Computed properties of BeCu2Br2Cl2 (Fmm2)

This crystal was modelled from BeCu2Cl4 (I-42m; itself a constructed crystal) by replacing 50% of the Cl by Br in an ordered pattern.

Method
Structure relaxed by r2SCAN in our DFT code. Also run on that structure: the hybrid HSE06 (VASP). Relaxed separately: PBEsol (our DFT code) and the machine-learned potential PET-OMat-S+D3(BJ).

Computing times, on virtual CPUs of a shared AMD EPYC server
Method | k-points | One run
r2SCAN (our DFT code) | 6×6×6 | 71 s on 1 CPU
PBEsol (our DFT code) | 6×6×6 | 44 s on 1 CPU
r2SCAN+D4 (our DFT code) | 6×6×6 | 2.7 min on 2 CPUs
HSE06 (VASP) | 4×4×4 | not given
DSH (our DFT code) | 4×4×4 | 1.9 min on 1 CPU
PET-OMat-S+D3(BJ) | n/a | under 1 s on 1 CPU
One run is the wall time to compute the 7-atom cell from scratch, at fixed geometry with those k-points, plus any analysis of its bands, orbitals and charges, which differs between methods. One run of DSH (our DFT code) leaves out the run for its permittivity.

The formation energy's elemental references include the Br2 molecule.

Properties
Band gap (eV): r2SCAN gives 2.42, HSE06 gives 3.80, PBEsol gives 1.99
Formation energy (eV/atom): r2SCAN gives −0.907, PBEsol gives −0.779, PET-OMat-S+D3(BJ) gives −0.863
Volume per atom (Å³): r2SCAN gives 21.89, PBEsol gives 21.10, PET-OMat-S+D3(BJ) gives 21.04
Mean static permittivity: r2SCAN gives 5.7, PBEsol gives 5.9
Bulk modulus (GPa): PBEsol gives 32, PET-OMat-S+D3(BJ) gives 34
Harmonic-mean electron mass (m_e): r2SCAN gives 0.328, PBEsol gives 0.301

In r2SCAN the gap is direct; the valence edge is mainly Cu d. The hybrid DSH in our DFT code disagrees on the band gap, giving 5.75 eV. BEEF-vdW in the program VASP disagrees on the volume per atom, giving 23.51 Å³.

Stability
At 0 K, r2SCAN finds no imaginary vibration at the zone centre.

Structure
{"space_group": "Fmm2 (No. 42)", "abc_angstrom": [7.692, 7.943, 10.034], "angles": [90, 90, 90], "sites": [["Be", "4a", 0, 0, 0.0078], ["Cl", "8c", 0, 0.2152, 0.1166], ["Br", "8d", 0.2626, 0, 0.3853], ["Cu", "8b", 0.25, 0.25, 0.2441]]}

Be has 2 Br at 2.20 and 2 Cl at 2.03 Å; Cu has 2 Br at 2.44 and 2 Cl at 2.33 Å.